Relaxed structures from a DFT study of a Si dangling bond (backed by two Ge and one Si) near the interface of HfO2/SiO2 on Si0.75Ge0.25(001) strained to Si

They can include metastable forms and reference structures, such as a clean host or a free molecule. Learned potentials proposed many of the starting structures, and made any amorphous part.

A reaction's end (FGe22H5Hf33O131Si100), relaxed in HSE06:
292
Lattice="10.8885 0 0 0 10.8885 0 1.0626 -0.3853 38.1647" pbc="T T T"
O 2.767 2.77 0.111
O 8.161 8.254 0.161
Si 9.426 9.267 0.233
Si 1.54 1.73 0.333
Si 3.991 3.84 0.253
Si 1.977 7.086 0.307
Si 4.051 9.41 0.349
Si 7.19 6.981 0.391
Si 7.371 1.707 0.589
Si 8.999 3.427 0.727
Si 0.193 8.108 1.519
Ge 2.766 0.054 1.589
Si 3.012 5.495 1.648
Si 8.455 -0.003 1.704
Si 5.575 2.738 1.67
Ge 5.545 8.128 1.655
Ge 10.923 2.687 1.845
Ge 8.235 5.39 1.78
Si 4.216 1.353 3.002
Ge 1.514 4.195 3.026
Si 9.765 6.768 2.997
Si 1.447 9.505 2.996
Ge 6.965 9.552 3.017
Si 4.275 6.776 3.138
Si 9.703 1.244 3.24
Si 6.842 4.069 3.169
Si 5.56 0.007 4.401
Ge 2.872 2.724 4.407
Ge 8.36 8.122 4.394
Si 2.854 8.184 4.385
Si 8.286 2.695 4.456
Si 0.15 5.482 4.463
Si 0.205 10.806 4.522
Si 5.585 5.447 4.552
Si 1.529 1.347 5.84
Si 6.921 1.34 5.774
Si 4.204 4.084 5.828
Si 9.682 4.073 5.804
Si 1.518 6.833 5.774
Si 4.23 9.522 5.792
Si 9.69 9.486 5.819
Si 6.989 6.798 5.855
Si 2.918 0.022 7.187
Ge 8.306 -0.016 7.161
Ge 5.565 2.692 7.169
Si 11.043 2.714 7.187
Si 8.361 5.447 7.197
Ge 2.853 5.468 7.189
Ge 11.025 8.118 7.2
Si 5.607 8.172 7.186
Si 9.687 1.35 8.548
Si 4.245 1.347 8.609
Si 1.492 4.086 8.57
Ge 6.954 4.094 8.563
Si 4.271 6.801 8.566
Si 9.677 6.772 8.624
Ge 1.525 9.546 8.562
Si 6.959 9.514 8.58
Si 10.991 -0.017 9.924
Si 2.904 2.777 9.914
Si 5.647 0.008 9.95
Ge 8.315 2.679 9.971
Si 5.588 5.449 9.957
Si 11.052 5.427 9.971
Ge 2.922 8.159 9.975
Si 8.317 8.166 9.956
Si 1.51 1.377 11.138
Si 9.661 4.094 11.301
Si 1.521 6.79 11.341
Si 6.941 6.812 11.294
Si 4.334 9.544 11.304
Si 6.958 1.322 11.413
Si 4.267 4.096 11.367
Si 9.653 9.526 11.362
Ge 2.919 0.093 12.515
Ge 11.019 2.638 12.554
Si 2.944 5.522 12.71
Ge 8.293 5.462 12.698
Si 11.057 8.167 12.688
Si 8.3 -0.043 12.808
Si 5.619 2.716 12.769
Ge 5.648 8.174 12.759
Ge 1.531 4.057 13.884
Si 1.609 9.579 13.882
Si 4.25 1.313 14.08
Si 9.733 1.298 14.074
Si 9.705 6.836 14.077
Si 6.946 4.088 14.16
Si 4.205 6.894 14.195
Ge 7.002 9.504 14.357
Si 2.609 2.489 15.232
Si 10.879 5.196 15.222
Si 0.517 0.165 15.304
Si 8.674 2.955 15.313
Si 3.229 8.754 15.349
Si 5.02 10.399 15.397
Si 5.815 5.744 15.452
Si 8.224 7.816 15.633
O 1.534 1.369 15.736
O 9.775 4.09 15.779
O 7.037 6.734 15.889
H 0.752 5.802 16.333
O 3.044 3.29 16.573
O 8.143 2.191 16.656
O 11.173 10.24 16.713
H 5.254 -0.061 16.806
O 2.456 8.642 16.823
O 5.102 5.389 16.874
O 8.881 8.056 17.123
Si 1.262 9.357 17.679
Si 2.581 3.371 18.117
O 6.465 3.542 18.067
Si 7.851 2.713 18.156
O 1.061 3.972 18.23
O 10.03 5.905 18.166
Si 5.303 4.642 18.28
Si 9.778 7.492 18.359
O 11.207 8.245 18.374
O 9.219 3.466 18.634
O 2.667 1.894 18.736
O 3.816 4.205 18.788
Si 10.496 4.482 18.802
O 1.953 10.256 18.835
O 7.46 1.493 19.114
O 5.933 5.571 19.448
Si 2.058 0.748 19.675
O 9.009 7.741 19.791
O 0.558 1.261 20.046
O 6.668 10.071 20.128
Si 7.532 0.543 20.401
O 10.716 4.713 20.373
O 9.124 0.253 20.6
O 2.923 0.575 21.021
Si 6.384 5.19 20.958
Si 10.386 1.027 21.212
O 7.825 4.536 21.236
Si 9.201 7.985 21.384
Hf 6.004 8.795 21.453
O 5.283 4.164 21.593
O 6.383 6.661 21.659
O 7.072 1.209 21.788
O 3.253 5.764 21.826
O 10.365 8.941 21.765
Hf 9.712 4.459 21.983
O 4.16 8.232 22.037
O 10.033 2.41 22.054
O 9.322 6.572 22.228
O 7.857 8.559 22.201
O 2.859 3.152 22.327
O 1.565 7.709 22.306
Si 3.892 4.374 22.35
O 11.039 0.276 22.492
Si 3.023 7.194 22.527
O 5.416 10.263 22.729
Hf 3.146 1.038 22.928
O 11.283 4.805 23.301
Hf 0.705 9.239 23.283
O 2.601 9.962 23.439
Hf 7.584 6.637 23.482
Hf 6.586 0.851 23.676
O 4.901 1.943 23.726
O 1.592 1.82 23.871
O 3.848 4.606 24.004
O 6.477 5.011 23.977
Hf 10.444 1.546 24.106
O 8.861 4.868 24.103
O 8.414 1.987 24.157
O 3.357 7.216 24.199
O 5.887 7.611 24.2
Hf 1.85 3.832 24.325
Hf 4.452 9.197 24.279
O 11.472 7.833 24.814
Hf 10.436 6.037 24.879
O 8.741 7.446 24.932
O 10.652 10.615 24.89
O 6.232 10.158 25.043
Hf 5.051 5.92 25.142
O 3.724 0.336 25.215
Hf 7.508 3.611 25.166
O 11.017 3.069 25.411
O 1.388 5.488 25.604
O 6.584 1.68 25.68
Hf 4.548 2.194 25.857
O 2.724 3.011 26.043
O 5.596 4.011 26.085
Hf 2.166 7.32 26.161
O 3.719 8.778 26.178
O 6.716 6.268 26.475
O 3.766 6.032 26.66
O 8.624 9.774 26.673
O 9.804 6.004 26.756
Hf 6.841 -0.236 26.901
Hf 8.32 7.583 26.929
Hf 10.542 10.433 26.943
O 1.472 0.778 27.007
O 1.294 9.125 27.023
O 8.002 3.756 27.059
Hf 3.033 10.476 27.058
O 9.948 1.462 27.194
Hf 0.956 2.717 27.31
O 4.707 0.903 27.496
O 6.521 8.822 27.694
Hf 6.531 4.921 28.047
O 1.958 6.906 28.219
O 9.992 7.939 28.175
O 7.281 1.146 28.329
O 10.406 3.919 28.346
Hf 8.893 2.505 28.529
O 2.261 3.794 28.472
O 4.928 3.685 28.622
Hf 3.398 5.477 28.643
O 8.043 6.18 28.693
Hf 9.976 5.863 28.901
O 5.243 6.4 28.989
O 2.782 9.727 29.019
O 10.64 10.335 29.024
Hf 0.849 8.517 29.125
Hf 5.623 1.893 29.353
O 0.948 1.871 29.511
Hf 5.809 8.334 29.523
O 7.319 3.466 29.56
O 5.436 10.484 29.787
O 3.759 1.511 30.047
O 11.09 6.943 30.266
O 9.293 1.877 30.418
Hf 2.384 2.973 30.35
O 2.928 5.114 30.529
O 7.424 8.234 30.507
Hf 10.918 0.49 30.737
Hf 3.641 10.373 30.654
O 9.571 4.665 30.88
O 4.436 8.471 31.004
O 0.919 9.361 31.035
O 5.875 2.507 31.398
Hf 7.961 3.228 31.553
O 1.974 0.845 31.753
O 1.087 3.695 31.798
Si 10.604 4.501 32.098
Si 7.754 8.409 32.074
O 3.529 3.386 32.217
O 7.118 4.917 32.229
O 9.204 7.835 32.343
Hf 11.195 7.867 32.29
O 9.901 0.11 32.43
O 2.43 7.22 32.423
O 7.5 9.944 32.476
Hf 2.538 5.19 32.601
Si 4.853 2.604 32.67
O 7.822 1.693 32.782
O 11.268 5.807 32.767
O 3.271 9.836 32.808
O 6.537 7.588 32.872
O 4.282 1.122 33.033
Si 8.435 0.244 33.086
Si 2.784 0.458 33.132
O 4.778 5.946 33.063
Hf 4.131 7.951 33.055
O 9.777 3.573 33.179
Si 6.423 5.939 33.227
O 5.442 3.312 34.017
O 11.184 8.787 34.061
O 1.971 0.715 34.465
O 2.531 5.249 34.562
O 7.239 5.866 34.636
O 8.283 0.054 34.709
Si 10.01 3.4 34.843
O 3.57 7.661 34.945
O 11.554 2.849 35.095
O 8.806 2.486 35.368
O 9.675 4.891 35.364
O 9.348 7.436 35.401
O 3.496 2.499 35.481
Si 5.117 2.768 35.538
Si 10.799 8.193 35.494
Si 1.965 1.918 35.561
Si 8.544 6.045 35.598
Si 2.588 6.516 35.553
Si 7.826 1.234 35.714
O 6.214 1.554 35.658
O 1.076 7.095 35.788
O 5.422 3.735 36.817
O 10.816 9.186 36.803
O 1.831 1.255 37.033
O 2.924 5.936 37.03
O 7.917 5.962 37.09
H 11.439 6.289 37.124
O 8.135 0.796 37.228
F 10.545 3.279 37.347
H 5.779 9.614 37.322
H 11.052 4.894 37.511
O 11.095 5.781 37.877
O 3.986 7.954 38.028

A reaction's end (FGe22H5Hf33O131Si100), relaxed in HSE06:
292
Lattice="10.8885 0 0 0 10.8885 0 1.0626 -0.3853 38.1647" pbc="T T T"
O 2.85 2.786 0.089
Si 4.068 3.867 0.234
O 8.304 8.1 0.166
Si 9.476 9.223 0.236
Si 1.617 1.772 0.341
Si 1.986 7.061 0.305
Si 4.049 9.391 0.285
Si 7.187 6.955 0.411
Si 7.458 1.811 0.508
Si 9.092 3.593 0.568
Si 0.235 8.117 1.544
Si 8.486 0.036 1.617
Ge 2.82 0.06 1.56
Si 3.066 5.506 1.639
Ge 5.566 8.171 1.628
Si 5.66 2.776 1.658
Ge 10.936 2.744 1.779
Ge 8.262 5.403 1.813
Si 4.276 1.377 2.967
Ge 1.549 4.206 2.999
Si 9.794 6.789 3.007
Si 1.506 9.523 2.988
Ge 7.003 9.607 2.968
Si 4.321 6.802 3.121
Si 9.739 1.269 3.172
Si 6.882 4.083 3.189
Si 5.598 0.031 4.381
Ge 2.912 2.736 4.376
Si 8.335 2.7 4.439
Si 2.901 8.199 4.379
Ge 8.382 8.167 4.368
Si 0.191 5.491 4.45
Si 5.624 5.478 4.546
Si 0.236 10.839 4.481
Si 1.565 1.365 5.813
Si 6.96 1.357 5.76
Si 4.236 4.104 5.804
Si 9.721 4.084 5.791
Si 1.553 6.849 5.76
Si 7.025 6.833 5.842
Si 4.272 9.544 5.779
Si 9.724 9.52 5.791
Ge 5.597 2.712 7.149
Si 2.949 0.041 7.168
Ge 8.34 0.002 7.15
Si 11.081 2.727 7.172
Ge 2.886 5.482 7.176
Si 8.396 5.468 7.176
Ge 11.053 8.141 7.175
Si 5.641 8.195 7.178
Si 9.721 1.368 8.537
Ge 6.984 4.116 8.544
Ge 1.555 9.564 8.545
Si 4.276 1.367 8.591
Si 1.524 4.101 8.557
Si 4.302 6.818 8.553
Si 9.709 6.792 8.605
Si 6.993 9.533 8.572
Si 5.674 0.026 9.937
Si 11.021 -0.003 9.913
Si 2.933 2.791 9.903
Si 5.617 5.465 9.946
Si 8.346 8.179 9.945
Ge 8.342 2.697 9.956
Si 11.08 5.443 9.956
Ge 2.948 8.174 9.961
Si 1.537 1.392 11.129
Si 9.687 4.111 11.289
Si 1.546 6.803 11.329
Si 6.969 6.826 11.285
Si 4.36 9.559 11.292
Si 6.984 1.339 11.401
Si 4.294 4.11 11.357
Si 9.681 9.539 11.352
Ge 2.944 0.106 12.506
Ge 11.041 2.652 12.544
Si 2.967 5.534 12.701
Ge 8.317 5.474 12.691
Ge 5.67 8.186 12.749
Si 11.08 8.176 12.679
Si 8.322 -0.03 12.796
Si 5.643 2.728 12.761
Ge 1.552 4.069 13.877
Si 1.632 9.589 13.869
Si 4.272 1.326 14.074
Si 9.752 1.31 14.063
Si 9.726 6.846 14.073
Si 6.968 4.099 14.153
Si 4.226 6.906 14.187
Ge 7.023 9.515 14.348
Si 2.626 2.497 15.227
Si 10.898 5.204 15.22
Si 0.534 0.17 15.291
Si 8.691 2.961 15.311
Si 3.247 8.765 15.343
Si 5.832 5.752 15.448
Si 5.041 10.41 15.389
Si 8.242 7.826 15.628
O 1.551 1.372 15.722
O 9.794 4.096 15.773
O 7.053 6.745 15.88
H 0.768 5.807 16.333
O 3.047 3.292 16.575
O 8.155 2.195 16.651
O 11.185 10.243 16.698
H 5.278 -0.051 16.797
O 2.468 8.65 16.814
O 5.12 5.392 16.868
O 8.892 8.063 17.121
Si 1.272 9.363 17.67
Si 2.581 3.376 18.119
O 6.463 3.532 18.06
Si 7.854 2.71 18.154
O 1.062 3.977 18.232
O 10.038 5.91 18.166
Si 5.309 4.64 18.275
Si 9.787 7.497 18.36
O 11.216 8.251 18.366
O 9.217 3.471 18.63
O 2.663 1.902 18.745
O 3.819 4.211 18.781
Si 10.496 4.485 18.805
O 1.958 10.263 18.825
O 7.466 1.489 19.113
O 5.94 5.562 19.447
Si 2.055 0.75 19.678
O 9.016 7.744 19.791
O 11.439 1.251 20.048
O 6.658 10.069 20.131
Si 7.524 0.54 20.406
O 10.709 4.71 20.377
O 9.116 0.246 20.609
O 2.918 0.571 21.024
Si 6.377 5.182 20.962
Si 10.38 1.019 21.218
O 7.816 4.525 21.242
Si 9.193 7.979 21.387
Hf 5.993 8.79 21.456
O 5.27 4.159 21.593
O 6.372 6.653 21.662
O 7.06 1.205 21.793
O 3.241 5.758 21.83
O 10.355 8.935 21.776
Hf 9.704 4.453 21.989
O 4.15 8.224 22.039
O 10.026 2.403 22.058
O 9.309 6.565 22.228
O 7.847 8.552 22.201
O 2.849 3.144 22.331
O 1.554 7.703 22.312
Si 3.881 4.368 22.354
O 11.034 0.269 22.498
Si 3.013 7.187 22.532
O 5.411 10.251 22.737
Hf 3.132 1.031 22.935
O 11.272 4.799 23.308
Hf 0.696 9.23 23.293
O 2.592 9.954 23.443
Hf 7.573 6.629 23.487
Hf 6.576 0.841 23.684
O 4.888 1.93 23.733
O 1.58 1.814 23.876
O 3.836 4.599 24.007
O 6.466 5.003 23.983
Hf 10.432 1.536 24.113
O 8.85 4.858 24.105
O 8.402 1.977 24.161
O 3.346 7.208 24.204
O 5.876 7.602 24.207
Hf 1.84 3.825 24.333
Hf 4.441 9.189 24.287
O 11.459 7.822 24.822
Hf 10.422 6.026 24.89
O 8.727 7.434 24.941
O 10.639 10.605 24.898
Hf 5.039 5.911 25.149
O 6.216 10.149 25.055
O 3.708 0.324 25.226
Hf 7.495 3.601 25.175
O 11.003 3.059 25.416
O 1.374 5.478 25.614
O 6.572 1.67 25.686
Hf 4.535 2.18 25.866
O 2.712 2.999 26.045
O 5.582 4 26.089
Hf 2.152 7.31 26.171
O 3.705 8.767 26.186
O 6.701 6.256 26.484
O 3.752 6.021 26.666
O 8.607 9.762 26.681
O 9.786 5.989 26.766
Hf 6.82 -0.254 26.918
Hf 8.302 7.574 26.941
O 1.457 0.765 27.014
O 1.278 9.113 27.033
Hf 10.525 10.421 26.953
O 7.988 3.744 27.068
Hf 3.017 10.462 27.07
O 9.932 1.45 27.202
Hf 0.937 2.703 27.315
O 4.696 0.886 27.504
O 6.51 8.806 27.718
Hf 6.517 4.909 28.056
O 1.941 6.892 28.228
O 9.976 7.926 28.18
O 7.266 1.133 28.339
O 10.391 3.905 28.357
Hf 8.879 2.49 28.545
O 2.248 3.771 28.473
O 4.915 3.668 28.622
Hf 3.379 5.46 28.648
O 8.024 6.173 28.705
Hf 9.956 5.847 28.908
O 5.222 6.38 29.003
O 2.762 9.71 29.033
O 10.622 10.321 29.033
Hf 0.828 8.502 29.139
Hf 5.607 1.883 29.357
O 0.926 1.85 29.518
O 7.309 3.461 29.568
Hf 5.786 8.315 29.551
O 5.416 10.459 29.794
O 3.746 1.494 30.053
O 11.062 6.926 30.272
O 9.272 1.857 30.431
Hf 2.362 2.951 30.352
O 2.898 5.093 30.529
O 7.397 8.228 30.541
Hf 3.627 10.35 30.667
Hf 10.896 0.472 30.753
O 9.548 4.638 30.898
O 4.411 8.455 31.038
O 0.887 9.342 31.052
O 5.864 2.507 31.392
Hf 7.944 3.227 31.572
O 1.966 0.83 31.759
O 1.066 3.666 31.803
Si 10.581 4.463 32.119
Si 7.717 8.398 32.112
O 3.506 3.371 32.21
O 7.092 4.92 32.253
Hf 11.155 7.838 32.302
O 2.389 7.2 32.411
O 9.167 7.818 32.377
O 9.883 0.091 32.451
O 7.478 9.933 32.522
Hf 2.509 5.169 32.6
Si 4.842 2.609 32.659
O 7.801 1.685 32.791
O 11.247 5.779 32.766
O 3.256 9.834 32.841
O 6.493 7.58 32.899
O 4.285 1.125 33.035
Si 8.419 0.24 33.112
Si 2.787 0.464 33.134
O 4.721 5.942 33.073
Hf 4.051 7.933 33.108
O 9.759 3.538 33.2
Si 6.365 5.931 33.24
O 5.432 3.363 33.98
O 11.199 8.664 34.11
O 1.996 0.749 34.473
O 2.479 5.163 34.568
O 8.278 0.081 34.738
O 7.122 5.87 34.683
Si 9.99 3.425 34.891
O 3.394 7.592 34.97
O 11.554 2.862 35.05
O 9.601 4.95 35.264
O 8.774 2.528 35.43
O 9.229 7.472 35.429
Si 1.993 1.997 35.512
O 3.505 2.585 35.463
Si 5.13 2.823 35.504
Si 10.757 8.066 35.53
O 6.173 1.575 35.571
Si 8.459 6.056 35.594
Si 2.44 6.413 35.582
Si 7.783 1.266 35.718
O 11.784 6.852 35.841
O 5.47 3.768 36.792
O 10.892 9.076 36.815
F 10.424 0.779 36.933
H 11.37 0.837 37.029
O 1.912 1.297 37.004
O 2.82 5.865 37.074
O 7.909 5.92 37.118
H 11.005 4.643 37.202
H 5.759 9.576 37.242
O 7.905 0.863 37.265
O 10.686 3.739 37.253
O 3.98 7.924 37.986

A reaction's end (FGe22H3Hf33O130Si100), relaxed in HSE06:
289
Lattice="10.8885 0 0 0 10.8885 0 1.0626 -0.3853 38.1647" pbc="T T T"
O 2.824 2.767 0.108
Si 4.033 3.856 0.236
O 8.31 8.131 0.157
Si 9.472 9.265 0.215
Si 1.573 1.754 0.327
Si 1.988 7.064 0.298
Si 4.054 9.397 0.294
Si 7.203 6.975 0.401
Si 7.481 1.796 0.523
Si 9.121 3.571 0.618
Si 0.235 8.135 1.515
Ge 2.806 0.062 1.553
Si 5.653 2.768 1.63
Si 3.058 5.507 1.643
Ge 5.577 8.173 1.628
Si 8.502 0.04 1.651
Ge 0.072 2.735 1.818
Ge 8.275 5.413 1.794
Si 4.277 1.37 2.955
Ge 1.559 4.214 3.018
Si 9.806 6.799 2.99
Si 1.508 9.518 2.982
Ge 7.006 9.602 2.978
Si 4.328 6.798 3.116
Si 9.749 1.271 3.201
Si 6.892 4.076 3.162
Si 5.6 0.033 4.38
Ge 2.926 2.735 4.376
Si 8.335 2.704 4.443
Si 0.193 5.503 4.45
Si 2.905 8.195 4.373
Ge 8.393 8.163 4.367
Si 5.635 5.469 4.531
Si 0.25 10.831 4.489
Si 1.577 1.365 5.814
Si 6.961 1.359 5.761
Si 4.248 4.103 5.802
Si 9.724 4.091 5.788
Si 7.032 6.826 5.834
Si 1.559 6.852 5.761
Si 4.274 9.543 5.775
Si 9.731 9.517 5.793
Ge 8.344 0.002 7.147
Si 2.957 0.039 7.17
Ge 5.603 2.712 7.154
Si 11.087 2.729 7.166
Ge 2.894 5.481 7.171
Si 8.4 5.468 7.177
Ge 11.061 8.142 7.18
Si 5.646 8.191 7.17
Si 9.726 1.369 8.532
Ge 6.99 4.116 8.546
Si 4.308 6.818 8.55
Ge 1.561 9.565 8.547
Si 4.282 1.365 8.592
Si 1.531 4.101 8.553
Si 9.714 6.792 8.606
Si 6.997 9.531 8.567
Si 5.681 0.024 9.935
Si 11.025 -0.001 9.911
Si 2.937 2.791 9.902
Si 5.621 5.465 9.945
Si 8.351 8.179 9.943
Ge 8.349 2.696 9.955
Si 11.086 5.442 9.953
Ge 2.954 8.173 9.959
Si 1.541 1.393 11.129
Si 9.693 4.111 11.287
Si 1.552 6.802 11.327
Si 6.973 6.826 11.284
Si 4.366 9.559 11.29
Si 6.99 1.337 11.399
Si 4.298 4.11 11.355
Si 9.685 9.54 11.35
Ge 2.948 0.105 12.504
Ge 11.046 2.652 12.544
Si 2.971 5.534 12.7
Ge 8.322 5.473 12.689
Ge 5.675 8.186 12.748
Si 11.085 8.176 12.676
Si 8.327 -0.031 12.795
Si 5.648 2.727 12.758
Ge 1.556 4.07 13.877
Si 1.636 9.589 13.867
Si 4.277 1.327 14.072
Si 9.756 1.31 14.062
Si 9.731 6.846 14.072
Si 6.972 4.099 14.152
Si 4.23 6.906 14.185
Ge 7.027 9.516 14.347
Si 2.63 2.498 15.226
Si 10.902 5.205 15.219
Si 0.538 0.17 15.289
Si 8.695 2.962 15.311
Si 3.25 8.766 15.342
Si 5.835 5.752 15.446
Si 5.045 10.411 15.388
Si 8.245 7.826 15.626
O 1.556 1.371 15.72
O 9.798 4.096 15.773
O 7.057 6.744 15.878
H 0.772 5.809 16.332
O 3.049 3.292 16.574
O 8.159 2.195 16.65
O 11.188 10.243 16.696
H 5.281 -0.05 16.796
O 2.472 8.651 16.813
O 5.121 5.394 16.865
O 8.895 8.063 17.119
Si 1.275 9.363 17.669
Si 2.583 3.377 18.117
O 6.466 3.536 18.054
Si 7.856 2.711 18.152
O 1.064 3.979 18.231
O 10.04 5.911 18.165
Si 5.311 4.641 18.272
Si 9.789 7.498 18.358
O 11.218 8.251 18.364
O 9.22 3.472 18.629
O 2.664 1.902 18.744
O 3.821 4.212 18.779
Si 10.498 4.486 18.805
O 1.96 10.264 18.824
O 7.465 1.493 19.113
O 5.941 5.563 19.445
Si 2.054 0.751 19.677
O 9.018 7.745 19.789
O 11.439 1.253 20.045
O 6.657 10.072 20.129
Si 7.524 0.542 20.404
O 10.709 4.712 20.376
O 9.115 0.249 20.607
O 2.917 0.572 21.023
Si 6.374 5.183 20.961
Si 10.38 1.021 21.215
O 7.814 4.528 21.242
Si 9.192 7.981 21.386
Hf 5.99 8.793 21.454
O 5.267 4.161 21.592
O 6.369 6.655 21.66
O 7.059 1.207 21.791
O 3.238 5.76 21.829
O 10.352 8.939 21.776
Hf 9.702 4.455 21.988
O 4.147 8.226 22.037
O 10.024 2.405 22.056
O 9.308 6.567 22.227
O 7.845 8.553 22.197
O 2.846 3.146 22.329
O 1.552 7.706 22.311
Si 3.878 4.37 22.353
O 11.035 0.273 22.495
Si 3.011 7.189 22.531
O 5.408 10.255 22.735
Hf 3.13 1.034 22.933
O 11.269 4.8 23.307
Hf 0.694 9.233 23.291
O 2.59 9.957 23.442
Hf 7.569 6.631 23.484
Hf 6.573 0.845 23.682
O 4.885 1.933 23.732
O 1.579 1.817 23.877
O 3.833 4.6 24.006
O 6.463 5.005 23.982
Hf 10.43 1.539 24.111
O 8.847 4.861 24.104
O 8.4 1.98 24.16
O 3.344 7.211 24.203
O 5.873 7.605 24.204
Hf 1.837 3.827 24.334
Hf 4.439 9.192 24.286
O 11.456 7.825 24.82
Hf 10.418 6.03 24.887
O 8.722 7.436 24.939
O 10.636 10.608 24.894
Hf 5.035 5.914 25.148
O 6.215 10.151 25.051
O 3.707 0.327 25.227
Hf 7.492 3.604 25.174
O 11 3.06 25.416
O 1.37 5.481 25.612
O 6.569 1.673 25.685
Hf 4.532 2.183 25.866
O 2.709 3.002 26.048
O 5.578 4.003 26.089
Hf 2.151 7.312 26.169
O 3.704 8.77 26.185
O 6.695 6.26 26.483
O 3.749 6.022 26.666
O 8.605 9.763 26.678
O 9.782 5.992 26.762
Hf 6.821 -0.251 26.913
Hf 8.297 7.575 26.939
Hf 10.524 10.422 26.949
O 1.455 0.767 27.014
O 1.277 9.115 27.032
O 7.982 3.747 27.068
Hf 3.015 10.464 27.071
O 9.928 1.451 27.202
Hf 0.935 2.705 27.317
O 4.69 0.89 27.506
O 6.504 8.813 27.716
Hf 6.509 4.911 28.054
O 1.939 6.895 28.226
O 9.972 7.928 28.177
O 7.261 1.134 28.339
O 10.386 3.907 28.353
Hf 8.872 2.493 28.539
O 2.241 3.779 28.476
O 4.907 3.67 28.624
Hf 3.376 5.464 28.651
O 8.02 6.171 28.7
Hf 9.952 5.85 28.904
O 5.218 6.386 29.001
O 2.764 9.712 29.033
O 10.62 10.322 29.028
Hf 0.827 8.504 29.135
Hf 5.598 1.879 29.359
O 0.925 1.857 29.516
Hf 5.776 8.322 29.547
O 7.297 3.458 29.567
O 5.409 10.469 29.802
O 3.736 1.497 30.057
O 11.061 6.928 30.268
O 9.269 1.864 30.427
Hf 2.361 2.959 30.355
O 2.903 5.094 30.535
O 7.388 8.218 30.533
Hf 10.895 0.476 30.743
Hf 3.617 10.354 30.676
O 9.539 4.648 30.886
O 4.411 8.463 31.042
O 0.892 9.346 31.045
O 5.853 2.495 31.401
Hf 7.932 3.227 31.563
O 1.949 0.831 31.764
O 1.06 3.678 31.8
Si 10.578 4.482 32.1
Si 7.715 8.397 32.101
O 3.503 3.37 32.225
O 7.083 4.912 32.253
Hf 11.158 7.85 32.301
O 9.878 0.088 32.433
O 2.393 7.198 32.416
O 9.169 7.826 32.364
O 7.469 9.936 32.499
Hf 2.508 5.171 32.613
Si 4.829 2.589 32.67
O 7.803 1.688 32.791
O 11.237 5.791 32.763
O 3.23 9.823 32.843
O 6.499 7.578 32.901
O 4.261 1.105 33.033
Si 8.414 0.237 33.089
Si 2.756 0.453 33.146
O 4.73 5.935 33.095
Hf 4.057 7.934 33.112
O 9.758 3.555 33.186
Si 6.376 5.931 33.249
O 5.429 3.302 34.008
O 11.184 8.703 34.094
O 1.954 0.731 34.48
O 2.44 5.196 34.574
O 8.283 0.067 34.715
O 7.166 5.858 34.672
Si 10 3.425 34.854
O 3.422 7.6 34.971
O 11.532 2.851 35.11
O 9.628 4.92 35.324
O 8.818 2.502 35.424
O 9.257 7.465 35.417
O 3.492 2.51 35.487
Si 5.114 2.777 35.534
Si 10.756 8.128 35.529
Si 1.955 1.942 35.568
Si 8.493 6.05 35.601
Si 2.443 6.443 35.596
Si 7.826 1.245 35.716
O 6.215 1.566 35.665
O 11.829 6.977 35.885
O 5.433 3.76 36.798
O 10.81 9.193 36.788
O 1.834 1.285 37.046
O 2.849 5.871 37.067
O 7.912 5.939 37.115
O 8.135 0.79 37.226
H 5.769 9.586 37.254
F 10.74 3.689 37.358
O 3.996 7.923 37.993
